Relaxed structures: I4/mcm SrS2(001) on Fd-3m Si(100)

2 cells of SrS2(001) on 5 of Si(100), with [110] along [01-3]; the film is strained by −0.5% and −0.5% in the plane and +0.4% along its normal. The learned potential PET-MAD placed the film on the substrate, for up to three pairs of terminations. DFT then relaxed up to 6 Å on each side of the interface, with the rest of the substrate held and the rest of the film rigid, and the same atoms of each slab alone.

The interface (10 H, 40 S, 85 Si and 20 Sr atoms), relaxed in r2SCAN+rVV10:
155
Lattice="3.8403 7.6806 0 -7.6806 3.8403 0 0 0 57.6" pbc="T T F"
H -1.918 1.659 7.147
H -5.758 5.5 7.147
H -1.918 5.5 7.147
H 1.923 5.5 7.147
H -1.918 9.34 7.147
H -5.766 3.691 8.297
H -1.926 3.691 8.297
H -5.766 7.531 8.297
H -1.926 7.531 8.297
H 1.915 7.531 8.297
Si -1.92 2.223 8.521
Si -5.761 6.063 8.521
Si -1.92 6.063 8.521
Si 1.92 6.063 8.521
Si -1.92 9.904 8.521
Si -0.001 1.895 9.812
Si -3.842 5.736 9.812
Si -0.001 5.736 9.812
Si -3.842 9.576 9.812
Si -0.001 9.576 9.812
Si -3.84 3.818 11.168
Si 0 3.818 11.168
Si -3.84 7.658 11.168
Si 0 7.658 11.168
Si -3.84 11.498 11.168
Si -5.761 3.842 12.524
Si -1.921 3.842 12.524
Si 1.92 3.842 12.524
Si -1.921 7.683 12.524
Si 1.92 7.683 12.524
Si -1.92 1.92 13.879
Si -5.76 5.76 13.879
Si -1.92 5.76 13.879
Si 1.92 5.76 13.879
Si -1.92 9.601 13.879
Si -3.84 1.92 15.237
Si 0 1.92 15.237
Si -3.84 5.76 15.237
Si 0 5.76 15.237
Si -3.84 9.601 15.237
Si 0 0 16.595
Si -3.84 3.84 16.595
Si 0 3.84 16.595
Si -3.84 7.681 16.595
Si 0 7.681 16.595
Si -5.76 3.84 17.952
Si -1.92 3.84 17.952
Si 1.92 3.84 17.952
Si -1.92 7.681 17.952
Si 1.92 7.681 17.952
Si -1.92 1.92 19.31
Si -5.76 5.76 19.31
Si -1.92 5.76 19.31
Si 1.92 5.76 19.31
Si -1.92 9.601 19.31
Si -3.84 1.92 20.668
Si 0 1.92 20.668
Si -3.84 5.76 20.668
Si 0 5.76 20.668
Si -3.84 9.601 20.668
Si 0 0 22.026
Si -3.84 3.84 22.026
Si 0 3.84 22.026
Si -3.84 7.681 22.026
Si 0 7.681 22.026
Si -5.76 3.84 23.383
Si -1.92 3.84 23.383
Si 1.92 3.84 23.383
Si -1.92 7.681 23.383
Si 1.92 7.681 23.383
Si -1.92 1.92 24.741
Si -5.76 5.76 24.741
Si -1.92 5.76 24.741
Si 1.92 5.76 24.741
Si -1.92 9.601 24.741
Si 0.005 5.724 26.039
Si 0.01 1.819 26.107
Si -3.852 1.998 26.091
Si -3.849 5.849 26.118
Si -3.838 9.563 26.148
Si -0.012 7.68 27.299
Si 0.034 3.775 27.353
Si -3.911 3.965 27.463
Si -3.86 7.702 27.628
Si -3.773 11.432 27.562
Si -1.897 3.928 28.64
Si 1.847 7.603 28.705
Si -1.781 7.735 28.835
Si 1.78 3.757 28.923
Si -5.718 3.902 29.041
Si -2.281 1.956 29.79
Si -1.314 5.759 30.011
Si 1.136 5.751 30.013
Si -0.915 9.605 30.073
Si -6.087 5.808 30.542
S -0.636 1.964 31.339
S -2.258 5.671 31.939
S 1.879 5.752 32.005
S -1.048 9.354 32.196
Sr -3.492 8.179 33.136
Sr -4.599 4.319 33.199
Sr -0.202 4.267 33.506
Sr 1.538 8.204 33.524
S -4.562 10.016 35.342
S -0.386 1.93 35.403
S -3.634 2.476 35.441
S -2.673 4.363 35.416
S -0.176 6.677 35.428
S -5.477 8.099 35.379
S -6.185 4.859 35.545
S -2.051 7.596 35.596
Sr -0.264 4.302 37.298
Sr -4.106 6.222 37.333
Sr 1.655 8.143 37.333
Sr -2.184 10.063 37.298
S 1.135 2.376 39.233
S -2.189 2.901 39.233
S -4.101 3.783 39.233
S -7.43 4.305 39.232
S 1.66 5.703 39.233
S -1.669 6.225 39.232
S -0.785 8.136 39.233
S -4.109 8.662 39.233
Sr -4.104 6.222 41.132
Sr 1.656 8.143 41.132
Sr -0.265 4.302 41.166
Sr -2.186 10.063 41.166
S -0.26 1.862 43.066
S -3.59 2.385 43.066
S -2.705 4.296 43.066
S -6.029 4.822 43.066
S 3.056 6.216 43.066
S -0.269 6.742 43.066
S -2.181 7.623 43.066
S -5.51 8.145 43.066
Sr -0.264 4.302 44.965
Sr -4.106 6.222 45
Sr 1.655 8.143 45
Sr -2.184 10.063 44.965
S -2.197 2.881 46.862
S -4.093 3.804 46.862
S 1.668 5.724 46.862
S -4.117 8.641 46.862
S 0.232 0.474 46.957
S 1.155 2.367 46.958
S -1.688 6.234 46.957
S -0.765 8.127 46.958
Sr -0.263 4.302 48.826
Sr -4.104 6.219 48.811
Sr 1.656 8.139 48.811
Sr -2.183 10.062 48.826
S -3.603 2.41 50.451
S -2.679 4.284 50.456
S 2.158 4.331 50.451
S 3.081 6.204 50.456

The strained slab of I4/mcm SrS2(001) alone (40 S and 20 Sr atoms), relaxed in r2SCAN+rVV10:
60
Lattice="3.8403 7.6806 0 -7.6806 3.8403 0 0 0 32" pbc="T T F"
S -2.194 2.875 6.698
S -4.089 3.803 6.707
S 1.67 5.72 6.707
S -4.112 8.638 6.697
Sr -0.267 4.299 8.338
Sr -4.106 6.224 8.321
Sr 1.654 8.142 8.321
Sr -2.186 10.062 8.338
S -0.259 1.883 10.204
S -6.037 4.8 10.199
S -0.276 6.72 10.2
S -2.178 7.644 10.203
S -3.607 2.391 10.301
S -2.686 4.292 10.3
S 2.153 4.31 10.301
S 3.075 6.211 10.301
Sr -0.266 4.302 12.15
Sr -4.108 6.222 12.185
Sr 1.652 8.142 12.185
Sr -2.186 10.062 12.15
S 1.133 2.376 14.085
S -2.191 2.901 14.085
S -4.103 3.782 14.085
S -7.432 4.304 14.084
S 1.657 5.702 14.085
S -1.672 6.224 14.084
S -0.787 8.136 14.085
S -4.111 8.661 14.085
Sr -0.268 4.302 16.018
Sr -4.106 6.222 15.984
Sr 1.654 8.142 15.984
Sr -2.188 10.062 16.018
S -0.263 1.862 17.919
S -3.592 2.384 17.918
S -2.707 4.296 17.918
S -6.031 4.821 17.918
S 3.053 6.216 17.918
S -0.271 6.741 17.918
S -2.183 7.622 17.919
S -5.512 8.145 17.918
Sr -0.266 4.302 19.817
Sr -2.186 10.062 19.817
Sr -4.108 6.222 19.852
Sr 1.652 8.142 19.852
S -2.199 2.88 21.714
S -4.095 3.804 21.714
S 1.666 5.724 21.714
S -4.12 8.64 21.714
S 0.23 0.473 21.809
S 1.153 2.366 21.81
S -1.69 6.234 21.809
S -0.768 8.127 21.81
Sr -0.265 4.301 23.678
Sr -4.106 6.218 23.663
Sr 1.654 8.139 23.663
Sr -2.185 10.062 23.678
S -3.605 2.41 25.303
S -2.681 4.283 25.309
S 2.155 4.33 25.303
S 3.079 6.203 25.309
